Relaxed structures from a DFT study of these cases:
- a Si dangling bond (backed by three C) with added F near the interface of Al2O3 on 4H-SiC(0001)
- a Si dangling bond (backed by three C) near the interface of Al2O3 on 4H-SiC(0001)

They can include metastable forms and reference structures, such as a clean host or a free molecule. Learned potentials proposed many of the starting structures, and made any amorphous part.

A periodic cell (Al50C75FH4O81Si75, charge -1), relaxed in r2SCAN:
286
Lattice="11.0974 0 0 -0.4268 11.0892 0 0.2194 0.2714 24.2736" pbc="T T T"
C 8.173 0.785 0.119
C 10.318 3.063 0.218
C 7.308 3.732 0.214
C 4.276 4.411 0.152
C 6.495 6.645 0.2
C 0.426 8.199 0.185
C 5.591 9.617 0.155
C 0.05 0.08 0.288
C 5.169 1.497 0.309
C 3.427 7.492 0.256
C 8.673 8.903 0.251
C 2.577 10.462 0.258
C 2.204 2.321 0.37
C 1.286 5.214 0.352
C 9.46 5.966 0.423
Si 4.751 6.16 0.742
Si 6.481 0.248 0.803
Si 8.6 2.507 0.795
Si 5.599 3.251 0.84
Si 1.684 6.994 0.839
Si 6.888 8.388 0.786
Si 0.451 1.826 0.888
Si 7.73 5.44 0.9
Si 3.92 9.205 0.866
Si 0.865 9.884 0.88
Si 8.995 10.669 0.857
Si 3.482 1.055 0.976
Si 2.633 4.04 1
Si 10.703 4.726 1.05
Si 9.909 7.69 0.986
C 4.787 6.152 2.628
C 6.475 0.29 2.723
C 8.595 2.509 2.727
C 5.601 3.24 2.748
C 1.664 6.93 2.702
C 6.901 8.429 2.704
C 3.894 9.275 2.699
C 3.46 1.061 2.821
C 0.483 1.793 2.781
C 2.611 4.012 2.841
C 7.741 5.456 2.787
C 9.861 7.701 2.84
C 0.901 9.917 2.768
C 9.015 10.658 2.755
C 10.707 4.716 2.881
Si 1.748 0.542 3.416
Si 9.864 1.291 3.394
Si 6.891 2.011 3.363
Si 3.9 2.785 3.432
Si 8.995 4.219 3.431
Si 6.024 4.972 3.364
Si 3.046 5.772 3.41
Si 0.037 6.463 3.439
Si 8.146 7.2 3.405
Si 5.156 7.931 3.351
Si 2.194 8.664 3.403
Si 10.297 9.432 3.417
Si 7.31 10.143 3.376
Si 4.34 10.918 3.39
Si 0.912 3.501 3.461
F 3.479 7.447 4.02
C 1.75 0.554 5.312
C 9.866 1.293 5.3
C 6.881 2.019 5.278
C 3.899 2.757 5.322
C 0.903 3.495 5.342
C 9.005 4.235 5.321
C 6.023 4.982 5.28
C 0.053 6.461 5.33
C 8.167 7.202 5.306
C 5.249 7.96 5.322
C 2.138 8.724 5.347
C 10.288 9.436 5.312
C 7.314 10.159 5.286
C 4.325 10.9 5.292
C 3.027 5.663 5.355
Si 6.456 0.293 5.911
Si 3.468 1.032 5.924
Si 0.474 1.777 5.94
Si 8.577 2.514 5.928
Si 5.609 3.261 5.915
Si 10.719 4.735 5.943
Si 7.726 5.479 5.921
Si 4.755 6.216 5.934
Si 9.871 7.701 5.927
Si 6.908 8.441 5.949
Si 3.901 9.174 5.931
Si 9.008 10.659 5.922
Si 2.613 3.974 5.966
Si 1.76 6.952 5.952
Si 0.887 9.928 5.958
C 6.447 0.292 7.806
C 3.465 1.037 7.817
C 0.48 1.773 7.832
C 8.574 2.516 7.823
C 5.613 3.265 7.812
C 10.72 4.733 7.833
C 7.738 5.484 7.812
C 4.756 6.217 7.833
C 1.76 6.946 7.845
C 9.87 7.705 7.815
C 6.89 8.437 7.84
C 3.894 9.174 7.836
C 0.901 9.912 7.846
C 9.009 10.659 7.817
C 2.615 3.983 7.852
Si 8.141 0.786 8.444
Si 5.178 1.536 8.429
Si 10.285 3.001 8.444
Si 9.443 5.986 8.449
Si 2.192 2.265 8.463
Si 7.314 3.775 8.457
Si 4.329 4.49 8.45
Si 1.334 5.218 8.468
Si 6.466 6.707 8.469
Si 3.47 7.446 8.462
Si 0.477 8.177 8.463
Si 8.588 8.932 8.458
Si 5.603 9.659 8.471
Si 2.611 10.409 8.463
Si 10.72 11.135 8.454
C 8.12 0.781 10.346
C 5.178 1.55 10.307
C 10.272 2.988 10.331
C 9.46 6.001 10.327
C 8.581 8.938 10.339
C 10.725 11.12 10.341
C 2.198 2.274 10.377
C 7.323 3.796 10.38
C 4.33 4.485 10.35
C 1.332 5.204 10.377
C 6.471 6.7 10.362
C 3.46 7.441 10.368
C 0.486 8.163 10.363
C 5.589 9.654 10.385
C 2.612 10.422 10.374
Si 0.474 1.763 10.921
Si 8.555 2.503 10.904
Si 5.623 3.265 10.931
Si 8.997 10.657 10.925
Si 6.407 0.295 10.99
Si 3.49 1.063 10.97
Si 2.626 4 10.957
Si 10.695 4.728 10.951
Si 7.792 5.537 11.045
Si 4.766 6.216 10.961
Si 1.755 6.918 10.977
Si 9.862 7.722 10.976
Si 6.878 8.421 11.013
Si 3.88 9.162 10.971
Si 0.907 9.884 10.964
H 0.497 1.721 12.397
O 10.595 4.676 12.537
H 4.728 6.186 12.454
O 6.184 0.354 12.625
O 8.431 2.446 12.569
O 5.61 3.198 12.607
O 2.774 4.019 12.642
O 1.835 6.872 12.646
O 9.753 7.896 12.634
O 6.915 8.281 12.615
O 3.754 9.255 12.629
O 0.887 9.692 12.613
O 9.067 10.74 12.562
O 3.636 1.155 12.651
O 8.022 5.688 12.683
Al 4.25 10.833 13.485
Al 4.012 2.91 13.569
Al 8.125 7.432 13.57
Al 9.345 4.139 13.655
Al 2.011 8.498 13.684
Al 10.168 9.449 13.7
Al 9.565 1.067 13.754
Al 6.905 2.368 13.757
Al 2.554 5.441 13.929
O 10.318 2.647 14.138
O 10.486 11.143 14.415
O 7.964 1.039 14.615
O 5.138 1.959 14.646
O 7.734 3.779 14.6
O 8.701 8.919 14.628
O 2.716 10.16 14.609
O 3.936 4.41 14.735
O 2.881 7.103 14.737
O 0.471 8.77 14.786
O 2.037 1.711 14.876
Al 1.1 11.082 14.873
Al 0.703 2.829 15.049
O 1.265 4.576 14.962
O 9.759 5.257 15.049
O 5.158 10.462 15.139
O 7.614 6.831 15.245
Al 7.935 5.148 15.733
Al 6.686 11.189 15.784
Al 0.134 5.515 15.979
Al 3.828 9.626 16.072
Al 8.142 8.394 16.229
Al 4.74 1.398 16.256
Al 4.442 4.416 16.421
Al 2.842 7.179 16.495
O 10.956 2.41 16.625
O 0.977 6.906 16.637
Al 0.372 8.633 16.612
O 0.589 10.699 16.616
O 6.232 4.399 16.762
O 4.534 8.012 16.83
O 6.399 1.393 16.897
O 2.316 8.9 16.858
O 7.365 10.022 16.902
O 3.473 11.137 17.024
O 4.054 2.796 17.14
O 9.7 8.469 17.154
O 8.886 5.077 17.315
O 3.253 5.55 17.27
Al 0.23 0.968 17.562
O 0.342 4.72 17.635
Al 6.844 2.959 17.699
Al 10.034 3.584 17.744
O 7.285 7.452 17.72
Al 1.921 10.467 17.854
O 8.526 2.64 18.083
Al 5.622 7.783 18.221
O 1.847 1.128 18.366
Al 1.874 5.187 18.414
Al 8.64 6.486 18.363
O 9.652 11.235 18.53
Al 3.283 2.136 18.585
O 0.58 9.075 18.608
Al 7.119 10.318 18.686
O 5.538 9.493 18.884
Al 9.9 9.082 18.983
O 10.635 2.616 19.212
O 2.378 3.576 19.202
Al 9.144 1.47 19.393
O 6.155 3.467 19.359
O 9.828 7.24 19.417
O 2.678 10.035 19.36
O 7.369 0.821 19.541
O 4.604 1.195 19.467
O 5.354 6.465 19.524
O 8.184 9.299 19.605
O 1.689 6.451 19.679
Al 4.302 10.474 19.676
O 8.132 5.509 19.76
Al 1.784 8.427 19.824
Al 6.469 5.124 19.95
Al 1.008 2.845 20.1
Al 5.912 2.055 20.46
O 3.402 8.154 20.565
Al 9.437 6.283 20.922
O 10.208 9.719 20.924
O 1.509 1.372 21.022
Al 4.416 6.91 21.087
O 9.614 1.18 21.189
O 0.657 4.186 21.164
Al 1.497 5.812 21.427
Al 8.524 9.193 21.404
O 4.521 10.339 21.435
Al 11.147 0.275 21.484
O 1.367 9.066 21.508
O 4.41 2.558 21.59
O 3.413 5.473 21.59
O 11.02 6.842 21.732
O 8.291 7.402 21.694
O 7.199 2.343 21.789
O 6.45 5.153 21.78
O 5.745 7.893 21.84
O 7.279 10.375 21.945
O 9.246 4.688 22.011
Al 3.024 9.338 22.031
Al 2.969 1.444 22.116
Al 8.264 0.952 22.384
Al 7.653 3.96 22.527
Al -0.001 8.517 22.534
Al 5.769 9.609 22.477
Al 3.922 4.062 22.613
Al 6.897 6.796 22.56
Al 10.84 4.188 22.731
O 2.725 10.961 23.001
O 0.37 0.379 23.134
O 3.521 8.017 23.084
O 9.37 9.156 23.102
O 2.586 2.815 23.163
O 1.228 5.228 23.198
H 5.364 1.756 23.489
H 9.736 6.286 23.61

A periodic cell (Al50C75FH4O81Si75, net moment 1 μB), relaxed in r2SCAN:
286
Lattice="11.0974 0 0 -0.4268 11.0892 0 0.2194 0.2714 24.2736" pbc="T T T"
C 8.193 0.796 0.146
C 0.458 8.19 0.088
C 0.031 0.125 0.207
C 10.352 3.113 0.233
C 7.337 3.747 0.235
C 4.304 4.468 0.167
C 6.516 6.684 0.196
C 5.625 9.645 0.242
C 5.211 1.539 0.301
C 3.493 7.596 0.301
C 8.717 8.921 0.26
C 2.239 2.351 0.359
C 1.324 5.275 0.382
C 9.482 5.99 0.43
Si 0.889 9.91 0.607
Si 6.505 0.285 0.825
Si 8.634 2.533 0.809
Si 5.629 3.29 0.849
Si 4.772 6.221 0.76
Si 1.755 7.054 0.837
Si 6.901 8.422 0.833
Si 0.481 1.891 0.888
Si 7.75 5.457 0.895
C 2.63 10.445 0.892
Si 8.987 10.713 0.917
Si 3.549 1.118 1
Si 2.666 4.08 1
Si 9.941 7.707 0.98
Si 10.739 4.767 1.069
Si 4.016 9.225 1.064
C 1.745 10.201 2.181
C 6.507 0.333 2.747
C 8.644 2.519 2.746
C 4.769 6.242 2.716
C 0.525 1.802 2.771
C 5.649 3.305 2.76
C 2.644 4.063 2.85
C 7.739 5.45 2.788
C 1.78 7.03 2.751
C 9.824 7.644 2.841
C 6.959 8.427 2.756
C 9.027 10.656 2.802
C 3.61 1.205 2.857
C 10.749 4.761 2.898
C 4.09 9.187 2.902
Si 1.912 0.625 3.313
Si 2.327 8.766 3.33
Si 9.907 1.303 3.434
Si 6.924 2.056 3.388
Si 9.024 4.24 3.446
Si 6.038 5.002 3.401
Si 3.066 5.802 3.413
Si 8.145 7.141 3.426
Si 5.267 7.926 3.437
Si 7.286 10.174 3.422
Si 3.975 2.87 3.471
Si 0.944 3.528 3.467
Si 0.087 6.505 3.474
Si 4.399 10.956 3.452
F 0.42 9.302 3.557
Si 9.93 9.291 3.636
C 1.759 0.535 5.239
C 9.87 1.299 5.327
C 6.891 2.047 5.3
C 3.91 2.808 5.348
C 0.923 3.517 5.342
C 9.017 4.255 5.334
C 6.025 5.001 5.306
C 3.051 5.766 5.313
C 8.151 7.194 5.328
C 5.202 7.94 5.332
C 2.209 8.726 5.276
C 7.284 10.173 5.321
C 4.336 10.934 5.332
C 0.063 6.501 5.353
C 10.158 9.425 5.466
Si 3.463 1.059 5.923
Si 0.493 1.778 5.928
Si 1.779 7.003 5.942
Si 3.908 9.195 5.937
Si 0.883 9.916 5.923
Si 6.451 0.328 5.952
Si 8.586 2.536 5.954
Si 5.618 3.283 5.953
Si 2.628 4.035 5.957
Si 10.731 4.756 5.96
Si 7.726 5.48 5.957
Si 4.758 6.233 5.958
Si 9.835 7.683 6.016
Si 6.882 8.439 5.969
Si 8.955 10.69 6.019
C 6.447 0.315 7.834
C 3.456 1.057 7.811
C 0.488 1.781 7.819
C 8.574 2.533 7.843
C 5.614 3.282 7.837
C 2.617 4.022 7.84
C 10.721 4.748 7.842
C 7.735 5.492 7.84
C 4.75 6.232 7.845
C 1.765 6.974 7.836
C 3.895 9.19 7.835
C 0.899 9.917 7.817
C 9.857 7.698 7.871
C 6.878 8.448 7.851
C 8.987 10.686 7.879
Si 5.168 1.553 8.445
Si 8.131 0.813 8.492
Si 2.191 2.29 8.457
Si 10.291 3.01 8.452
Si 7.311 3.787 8.493
Si 4.328 4.508 8.471
Si 1.332 5.244 8.476
Si 9.437 5.983 8.493
Si 6.459 6.718 8.493
Si 3.469 7.466 8.477
Si 0.475 8.19 8.476
Si 8.575 8.943 8.494
Si 5.597 9.679 8.492
Si 2.605 10.424 8.459
Si 10.722 11.147 8.462
C 5.167 1.561 10.315
C 10.273 2.994 10.333
C 10.727 11.128 10.347
C 8.115 0.797 10.377
C 2.194 2.29 10.364
C 7.316 3.804 10.408
C 4.324 4.499 10.364
C 1.323 5.218 10.382
C 9.451 6.002 10.359
C 6.461 6.714 10.376
C 3.455 7.458 10.375
C 0.48 8.177 10.371
C 8.57 8.946 10.364
C 5.586 9.673 10.4
C 2.605 10.431 10.363
Si 0.476 1.774 10.927
Si 8.557 2.514 10.928
Si 8.996 10.665 10.946
Si 6.401 0.316 11.008
Si 3.478 1.069 10.966
Si 5.61 3.272 10.958
Si 2.618 4.011 10.962
Si 10.686 4.73 10.976
Si 4.757 6.231 10.978
Si 1.749 6.932 10.983
Si 9.856 7.727 10.999
Si 6.868 8.434 11.039
Si 3.875 9.182 10.983
Si 0.909 9.895 10.98
Si 7.777 5.548 11.075
H 0.51 1.736 12.402
H 4.718 6.201 12.469
O 6.191 0.405 12.645
O 3.606 1.146 12.639
O 8.443 2.445 12.586
O 5.583 3.177 12.628
O 2.756 4.009 12.64
O 10.563 4.646 12.557
O 1.823 6.877 12.642
O 6.897 8.297 12.636
O 3.761 9.282 12.633
O 0.907 9.707 12.626
O 9.075 10.733 12.579
O 7.979 5.713 12.704
O 9.744 7.894 12.651
Al 4.256 10.861 13.526
Al 3.972 2.866 13.582
Al 8.087 7.423 13.602
Al 6.886 2.302 13.743
Al 9.332 4.078 13.688
Al 2.027 8.483 13.685
Al 10.149 9.414 13.738
Al 9.565 1.031 13.799
Al 2.552 5.413 13.938
O 10.32 2.606 14.177
O 10.479 11.101 14.455
O 7.955 1.006 14.627
O 5.066 1.856 14.637
O 7.703 3.735 14.587
O 2.728 10.137 14.633
O 3.91 4.354 14.739
O 2.894 7.075 14.718
O 8.678 8.885 14.655
O 0.482 8.727 14.775
O 2.036 1.678 14.874
O 1.248 4.557 14.948
Al 1.111 11.042 14.863
Al 0.712 2.807 15.075
O 9.718 5.22 15.068
O 5.178 10.416 15.141
O 7.569 6.81 15.274
Al 7.855 5.109 15.724
Al 6.686 11.156 15.81
Al 0.112 5.509 15.944
Al 3.861 9.581 16.082
Al 4.697 1.345 16.279
Al 8.098 8.364 16.268
Al 4.417 4.364 16.425
Al 2.894 7.149 16.477
O 1.011 6.864 16.62
Al 0.407 8.594 16.596
O 0.627 10.626 16.61
O 11.004 2.395 16.663
O 6.198 4.333 16.715
O 4.574 7.987 16.76
O 6.355 1.343 16.886
O 2.346 8.849 16.898
O 7.413 10.024 16.93
O 9.717 8.433 17.119
O 3.494 11.062 17.076
O 4.021 2.749 17.163
O 3.249 5.515 17.243
O 8.756 5.022 17.318
Al 0.264 0.902 17.501
Al 6.843 2.901 17.63
O 0.255 4.726 17.587
Al 9.957 3.574 17.706
O 7.227 7.494 17.799
O 8.512 2.518 17.927
Al 1.936 10.42 17.898
Al 1.813 5.187 18.321
Al 5.44 7.765 18.32
O 1.847 1.066 18.36
Al 8.513 6.407 18.383
O 10.131 0.207 18.524
Al 3.225 2.127 18.616
O 0.605 8.973 18.599
Al 7.172 10.287 18.716
Al 9.935 8.9 18.896
O 5.587 9.533 18.909
O 2.279 3.585 19.134
O 10.429 2.815 19.303
O 6.213 3.345 19.317
Al 9.139 1.468 19.36
O 5.529 6.212 19.444
O 9.758 7.16 19.391
O 4.548 1.15 19.532
O 3.753 7.831 19.522
O 2.613 10.004 19.482
O 7.363 0.802 19.556
O 1.623 6.391 19.619
Al 1.983 8.246 19.608
O 8.358 9.384 19.667
Al 4.275 10.419 19.696
O 8.192 5.365 19.797
Al 6.552 4.934 19.983
Al 0.851 3.043 20.063
Al 5.955 1.967 20.42
Al 4.443 6.813 20.742
Al 9.379 6.215 20.917
O 1.309 1.621 20.971
O 9.572 1.004 21.128
O 10.472 9.625 21.147
O 0.672 4.327 21.201
Al 1.487 5.967 21.409
Al 11.221 0.315 21.466
O 4.378 2.658 21.529
O 1.765 8.322 21.456
Al 8.558 9.191 21.455
O 4.431 10.184 21.46
O 3.407 5.59 21.573
O 10.897 6.764 21.74
O 8.243 7.388 21.683
O 7.197 2.264 21.817
O 6.469 5.04 21.809
O 5.62 7.737 21.755
Al 2.858 1.594 21.923
O 7.189 10.247 22.008
O 9.233 4.649 22.063
Al 2.873 9.552 22.159
Al 8.261 0.84 22.371
Al 0.085 8.409 22.387
O 2.073 11.05 22.363
Al 6.835 6.731 22.512
Al 7.675 3.878 22.553
Al 3.941 4.146 22.578
Al 5.61 9.425 22.563
Al 10.866 4.292 22.745
O 11.006 0.556 23.162
O 2.612 2.864 23.168
O 1.26 5.343 23.232
O 3.768 8.465 23.227
O 9.327 9.128 23.168
H 5.407 1.804 23.48
H 9.746 6.31 23.616

A periodic cell (Al50C75FH4O81Si75, charge +1), relaxed in HSE06:
286
Lattice="11.0974 0 0 -0.4268 11.0892 0 0.2194 0.2714 24.2736" pbc="T T T"
C 8.171 0.791 0.117
C 0.418 8.195 0.149
C 5.621 9.627 0.116
C 10.31 3.066 0.218
C 7.304 3.736 0.217
C 4.275 4.427 0.175
C 6.478 6.647 0.218
C 3.424 7.506 0.201
C 8.675 8.905 0.246
C 2.585 10.472 0.193
C 0.03 0.104 0.251
C 5.169 1.508 0.313
C 1.273 5.186 0.285
C 2.208 2.322 0.359
C 9.449 5.968 0.422
Si 4.732 6.181 0.747
Si 1.68 6.951 0.709
Si 6.486 0.26 0.789
Si 8.596 2.511 0.792
Si 5.6 3.262 0.846
Si 6.894 8.392 0.775
Si 3.961 9.217 0.767
Si 0.844 9.909 0.768
Si 8.987 10.675 0.849
Si 0.45 1.837 0.878
Si 7.721 5.439 0.901
Si 3.483 1.059 0.961
Si 2.628 4.04 0.987
Si 10.695 4.726 1.031
Si 9.906 7.689 0.969
C 1.723 6.901 2.592
C 3.92 9.225 2.624
C 6.463 0.288 2.721
C 8.594 2.515 2.728
C 4.722 6.228 2.702
C 6.897 8.436 2.707
C 0.892 9.934 2.688
C 3.467 1.048 2.817
C 0.487 1.793 2.776
C 5.594 3.265 2.754
C 2.608 4.017 2.841
C 7.724 5.467 2.79
C 9.879 7.7 2.834
Si 2.184 8.671 2.818
C 9.021 10.661 2.753
C 10.716 4.734 2.872
Si 5.172 7.954 3.334
Si 1.756 0.55 3.403
Si 9.864 1.298 3.394
Si 6.886 2.023 3.365
Si 3.906 2.784 3.432
Si 8.991 4.231 3.43
Si 6.008 4.995 3.39
Si 3.028 5.758 3.389
Si 0.066 6.474 3.43
Si 8.152 7.2 3.404
Si 10.295 9.43 3.4
Si 7.313 10.158 3.375
Si 4.334 10.899 3.39
Si 0.904 3.503 3.458
F 2.416 8.342 4.412
C 1.757 0.54 5.303
C 9.868 1.299 5.296
C 6.877 2.029 5.277
C 3.895 2.774 5.319
C 0.909 3.504 5.336
C 9.006 4.248 5.319
C 6.01 5.003 5.291
C 3.018 5.76 5.315
C 0.084 6.483 5.335
C 8.158 7.213 5.301
C 5.153 7.968 5.276
C 10.313 9.438 5.301
C 7.312 10.161 5.28
C 4.317 10.884 5.302
Si 6.465 0.304 5.92
Si 3.469 1.042 5.935
Si 0.474 1.782 5.944
Si 8.578 2.522 5.932
Si 5.609 3.271 5.926
Si 2.615 4.007 5.948
Si 7.725 5.488 5.93
Si 4.74 6.237 5.933
Si 9.871 7.708 5.935
Si 6.88 8.445 5.927
C 2.198 8.684 5.852
Si 9.011 10.667 5.926
Si 10.72 4.737 5.951
Si 0.851 9.973 6.033
Si 1.736 6.87 6.139
Si 3.991 9.212 6.099
C 6.455 0.298 7.809
C 3.472 1.039 7.819
C 0.488 1.773 7.829
C 8.577 2.522 7.819
C 5.615 3.273 7.812
C 2.619 4.001 7.837
C 10.725 4.735 7.837
C 7.739 5.492 7.81
C 4.749 6.232 7.827
C 9.878 7.708 7.814
C 6.88 8.443 7.82
C 9.018 10.661 7.814
C 3.935 9.188 7.946
C 0.911 9.911 7.893
C 1.757 6.907 7.969
Si 5.187 1.544 8.438
Si 10.286 3.002 8.447
Si 8.149 0.795 8.45
Si 2.202 2.273 8.463
Si 7.318 3.782 8.465
Si 4.333 4.498 8.456
Si 1.326 5.188 8.535
Si 9.444 5.986 8.458
Si 6.466 6.714 8.47
Si 3.485 7.442 8.532
Si 0.469 8.171 8.515
Si 8.588 8.933 8.455
Si 5.639 9.677 8.53
Si 2.625 10.426 8.515
Si 10.72 11.144 8.483
C 8.129 0.788 10.343
C 5.185 1.554 10.308
C 10.278 2.988 10.324
C 4.335 4.492 10.348
C 9.464 6.004 10.327
C 8.584 8.94 10.331
C 2.208 2.28 10.368
C 7.33 3.803 10.376
C 1.329 5.189 10.419
C 6.472 6.711 10.35
C 3.471 7.445 10.414
C 0.487 8.165 10.392
C 5.613 9.669 10.417
C 2.619 10.429 10.402
C 10.733 11.124 10.354
Si 0.483 1.772 10.923
Si 8.562 2.509 10.908
Si 5.631 3.271 10.933
Si 9.002 10.66 10.931
Si 6.421 0.313 11.008
Si 3.5 1.073 10.983
Si 2.637 3.997 10.975
Si 10.684 4.722 10.968
Si 7.791 5.548 11.046
Si 4.782 6.216 10.979
Si 1.758 6.914 11.009
Si 9.86 7.723 10.988
Si 6.89 8.424 11.025
Si 3.898 9.176 11.004
Si 0.913 9.885 10.994
H 0.52 1.74 12.395
O 10.551 4.657 12.543
H 4.772 6.168 12.468
O 6.199 0.398 12.638
O 8.439 2.444 12.564
O 5.621 3.2 12.6
O 2.797 4.016 12.648
O 9.749 7.893 12.635
O 6.918 8.285 12.617
O 3.787 9.285 12.646
O 0.898 9.678 12.631
O 9.072 10.731 12.56
O 3.644 1.17 12.652
O 7.988 5.721 12.669
O 1.838 6.868 12.666
Al 4.259 10.862 13.504
Al 4.039 2.919 13.571
Al 8.115 7.418 13.572
Al 6.912 2.335 13.745
Al 9.359 4.069 13.684
Al 2.007 8.484 13.716
Al 10.173 9.419 13.719
Al 9.577 1.024 13.774
Al 2.565 5.425 13.952
O 10.342 2.596 14.13
O 10.49 11.102 14.423
O 7.973 1.02 14.615
O 5.144 1.942 14.636
O 7.742 3.754 14.591
O 8.699 8.9 14.629
O 2.715 10.142 14.625
O 3.95 4.401 14.736
O 2.888 7.09 14.743
O 0.475 8.744 14.8
O 2.034 1.677 14.891
Al 1.099 11.059 14.895
O 1.276 4.55 14.96
Al 0.714 2.8 15.058
O 9.774 5.191 15.071
O 7.642 6.808 15.25
O 5.147 10.487 15.161
Al 7.952 5.122 15.73
Al 6.698 11.181 15.793
Al 0.149 5.484 15.983
Al 3.823 9.618 16.083
Al 4.755 1.365 16.247
Al 8.153 8.373 16.228
Al 4.457 4.395 16.42
Al 2.855 7.164 16.498
O 10.953 2.387 16.621
O 0.992 6.878 16.644
Al 0.386 8.607 16.622
O 0.589 10.682 16.635
O 6.243 4.38 16.755
O 4.536 8.01 16.827
O 6.41 1.381 16.897
O 2.318 8.882 16.876
O 7.377 10.008 16.902
O 4.07 2.772 17.126
O 3.479 11.122 17.051
O 9.711 8.443 17.154
O 8.883 5.058 17.327
O 3.269 5.534 17.265
Al 0.23 0.958 17.574
O 0.348 4.694 17.633
Al 6.855 2.947 17.688
Al 10.035 3.564 17.732
O 7.295 7.447 17.72
Al 1.917 10.455 17.867
O 8.532 2.619 18.079
Al 5.631 7.778 18.206
O 1.846 1.12 18.379
Al 1.882 5.17 18.393
Al 8.642 6.472 18.36
O 9.661 11.205 18.541
Al 3.291 2.12 18.563
O 0.581 9.054 18.619
Al 7.132 10.305 18.682
O 5.55 9.483 18.879
Al 9.898 9.058 18.956
O 10.644 2.578 19.19
O 2.392 3.563 19.188
Al 9.146 1.45 19.378
O 6.174 3.457 19.354
O 9.819 7.234 19.424
O 2.672 10.031 19.38
O 7.371 0.807 19.543
O 4.604 1.196 19.475
O 5.366 6.447 19.507
O 8.204 9.3 19.614
Al 4.306 10.475 19.642
O 1.696 6.427 19.671
O 8.133 5.51 19.771
Al 1.791 8.397 19.807
Al 6.477 5.11 19.94
Al 1.02 2.819 20.063
Al 5.929 2.044 20.441
O 3.42 8.137 20.532
Al 9.426 6.274 20.918
O 1.516 1.369 21.026
Al 4.429 6.889 21.043
O 10.228 9.69 20.982
O 0.648 4.153 21.14
O 9.611 1.169 21.176
Al 1.484 5.777 21.392
Al 8.527 9.182 21.403
O 4.53 10.331 21.408
Al 11.145 0.28 21.467
O 1.387 9.016 21.5
O 4.424 2.568 21.594
O 3.415 5.478 21.602
O 11.015 6.81 21.731
O 8.298 7.394 21.721
O 7.198 2.333 21.792
O 6.442 5.141 21.782
O 5.75 7.872 21.825
O 7.288 10.367 21.938
O 9.236 4.672 22.015
Al 3.044 9.333 21.962
Al 2.989 1.46 22.087
Al 8.266 0.944 22.364
Al 5.777 9.593 22.431
Al 7.647 3.949 22.519
Al -0.027 8.511 22.47
Al 3.944 4.069 22.606
Al 6.892 6.779 22.558
Al 10.826 4.156 22.699
O 2.737 10.97 22.977
O 0.328 0.436 23.12
O 3.564 8.061 23.063
O 9.353 9.153 23.126
O 2.623 2.803 23.183
O 1.222 5.167 23.171
H 5.365 1.784 23.493
H 9.72 6.276 23.607
